Relaxed surfaces of TlIn5P6 (P31m)

Miller indices refer to the conventional cell with roughly a = 7.2 Å, c = 6.8 Å. A slab's termination, or an adsorbate's site, needn't be the most stable one. Unless it was free, the lattice is the bulk crystal's, which may come from another functional.

A (10-10) slab (10 In, 12 P and 2 Tl atoms), relaxed in r2SCAN+rVV10 with the first 8 atoms held:
24
Lattice="6.8491 0 0 0 7.2175 0 0 0 24.8176" pbc="T T F"
In 3.42 1.192 11.367
P 5.975 1.163 11.367
Tl 0.004 3.609 11.367
P 2.611 3.609 11.367
In 0.002 0 13.451
P 2.556 0 13.451
In 3.42 4.817 13.46
P 5.975 4.832 13.485
P 6.05 1.086 7.019
P 2.627 3.74 7.024
In 0.268 3.249 7.643
In 3.696 1.579 7.662
In 6.82 0.034 9.214
In 3.393 4.797 9.217
P 5.968 4.842 9.233
P 2.547 7.215 9.276
P 5.979 1.216 15.521
P 2.547 3.603 15.542
In 3.409 1.185 15.576
In 6.816 3.624 15.597
In 3.713 5.165 17.159
Tl 0.301 6.831 17.211
P 2.712 0.142 17.804
P 6.048 4.617 17.824

A (10-10) slab (10 In, 12 P and 2 Tl atoms), relaxed in r2SCAN+rVV10:
24
Lattice="6.8491 0 0 0 7.2175 0 0 0 24.8867" pbc="T T F"
P 2.572 0.125 7.039
P 5.99 4.701 6.96
In 3.652 5.186 7.683
In 0.218 6.84 7.675
In 3.348 1.179 9.23
Tl 6.779 3.626 9.197
P 5.923 1.163 9.321
P 2.558 3.61 9.332
P 2.499 0.008 11.364
In 6.786 0.01 11.447
P 5.922 4.825 11.387
In 3.36 4.814 11.456
In 3.36 1.205 13.431
In 6.786 3.619 13.44
P 5.922 1.217 13.5
P 2.499 3.617 13.523
P 2.558 0.001 15.554
P 5.923 4.771 15.566
Tl 6.779 0.018 15.69
In 3.348 4.788 15.657
In 3.652 1.577 17.204
In 0.218 3.231 17.212
P 2.572 3.733 17.848
P 5.99 1.092 17.927

A (11-20) slab (15 In, 18 P and 3 Tl atoms), relaxed in r2SCAN+rVV10 with the first 12 atoms held:
36
Lattice="6.8491 0 0 0 12.5011 0 0 0 22.8404" pbc="T T F"
In 3.42 2.093 10.823
P 5.975 2.118 10.809
In 3.42 6.251 10.84
In 3.42 10.408 10.823
P 5.975 10.383 10.809
P 5.975 6.251 10.869
Tl 0.004 0 12.032
P 2.611 0 12.032
In 0.002 4.167 12.032
P 2.556 4.167 12.032
In 0.002 8.334 12.032
P 2.556 8.334 12.032
P 6.134 0 7.008
P 6.141 4.119 6.958
P 6.141 8.382 6.958
In 3.802 0 7.742
In 3.813 4.158 7.722
In 3.813 8.343 7.722
In 6.773 2.072 8.348
Tl 6.74 6.251 8.324
In 6.773 10.429 8.348
P 2.535 2.084 8.396
P 2.579 6.251 8.399
P 2.535 10.417 8.396
In 3.349 0 14.519
P 5.954 0 14.524
P 5.965 4.137 14.451
In 3.363 4.158 14.497
In 3.363 8.343 14.497
P 5.965 8.364 14.451
In 0.384 2.077 15.142
In 0.384 10.424 15.142
Tl 0.423 6.251 15.16
P 2.723 2.088 15.847
P 2.723 10.413 15.847
P 2.808 6.251 15.861

A (21-30) slab (25 In, 30 P and 5 Tl atoms), relaxed in r2SCAN+rVV10 with the first 24 atoms held:
60
Lattice="6.8491 0 0 0 19.0957 0 0 0 26.2255" pbc="T T F"
In 3.42 15.467 11.143
P 5.975 15.489 11.124
In 0.002 2.728 11.151
P 2.556 2.728 11.151
P 5.975 11.329 11.925
In 3.42 11.356 11.934
In 0.002 17.732 11.938
P 2.556 17.732 11.938
In 3.42 7.277 12.736
Tl 0.004 13.64 12.726
P 2.611 13.64 12.726
P 5.975 7.282 12.765
In 3.42 3.191 13.506
P 5.975 3.213 13.487
In 0.002 9.548 13.513
P 2.556 9.548 13.513
In 0.002 5.456 14.301
P 2.556 5.456 14.301
P 5.975 18.149 14.287
In 3.42 18.176 14.297
Tl 0.004 1.364 15.088
P 2.611 1.364 15.088
In 3.42 14.097 15.099
P 5.975 14.102 15.127
P 6.086 16.659 6.984
P 6.121 12.639 7.785
In 3.763 17.001 7.785
P 2.728 0.173 7.886
Tl 0.326 18.55 8.282
P 6.134 8.607 8.518
In 3.791 12.822 8.514
In 6.772 14.901 8.732
P 2.534 14.994 8.762
P 6.139 4.404 9.349
In 3.809 8.735 9.281
In 6.766 10.872 9.509
P 2.528 10.899 9.554
In 3.799 4.624 10.056
In 3.423 0.452 10.329
P 2.576 6.811 10.339
Tl 6.736 6.771 10.261
P 5.993 0.455 10.381
P 5.961 10.038 15.884
In 3.358 10.057 15.932
P 2.56 16.372 15.883
In 6.833 16.374 15.941
In 0.369 12.196 16.186
In 3.355 5.946 16.716
P 5.956 5.889 16.678
P 2.72 12.359 16.844
Tl 0.416 8.096 16.978
P 5.953 1.836 17.535
In 3.349 1.921 17.513
In 0.371 3.994 17.75
P 2.801 8.257 17.665
In 3.72 17.375 17.905
P 6.066 16.671 18.354
P 2.706 4.191 18.452
In 0.317 18.904 18.465
P 2.662 0.114 19.207

A (2-1-12) slab (25 In, 30 P and 5 Tl atoms), relaxed in r2SCAN+rVV10 with the first 24 atoms held:
60
Lattice="9.95 0 0 0 12.5011 0 0 0 26.7792" pbc="T T F"
Tl 9.432 0 11.121
In 9.431 4.167 11.12
In 9.431 8.334 11.12
P 7.097 4.132 12.127
P 7.097 8.369 12.127
P 7.053 0 12.168
In 2.71 2.093 12.768
In 2.698 6.251 12.779
In 2.71 10.408 12.768
P 1.276 0 13.013
P 1.239 4.167 12.973
P 1.239 8.334 12.973
In 6.813 2.084 13.604
Tl 6.814 6.251 13.605
In 6.813 10.418 13.604
P 4.479 2.118 14.611
P 4.479 10.383 14.611
P 4.436 6.251 14.652
In 0.08 0 15.263
In 0.092 4.158 15.252
In 0.092 8.344 15.252
P 8.571 2.084 15.457
P 8.609 6.251 15.497
P 8.571 10.418 15.457
P 2.423 0 6.955
P 6.231 0 7.848
P 6.256 4.225 7.861
P 6.256 8.276 7.861
Tl 2.344 6.251 8.019
In 7.515 2.112 8.299
In 7.515 10.389 8.299
In 7.655 6.251 8.442
In 2.108 1.613 8.775
In 2.108 10.888 8.775
P 9.713 2.146 9.591
P 9.713 10.355 9.591
P 9.824 6.251 9.659
In 5.322 0 10.249
In 5.311 4.262 10.256
In 5.311 8.239 10.256
P 3.871 2.115 10.502
P 3.758 6.251 10.478
P 3.871 10.386 10.502
Tl 4.518 0 16.026
In 4.162 4.128 16.156
In 4.162 8.373 16.156
P 2.062 0 16.834
P 1.792 4.304 17.221
P 1.792 8.197 17.221
In 6.895 6.251 17.346
In 7.125 1.989 17.668
In 7.125 10.512 17.668
In 1.238 2.02 17.994
In 1.238 10.481 17.994
P 5.671 0 18.241
P 5.811 4.145 18.156
P 5.811 8.357 18.156
Tl 3.152 6.251 19.145
P 9.151 1.047 19.203
P 9.151 11.454 19.203
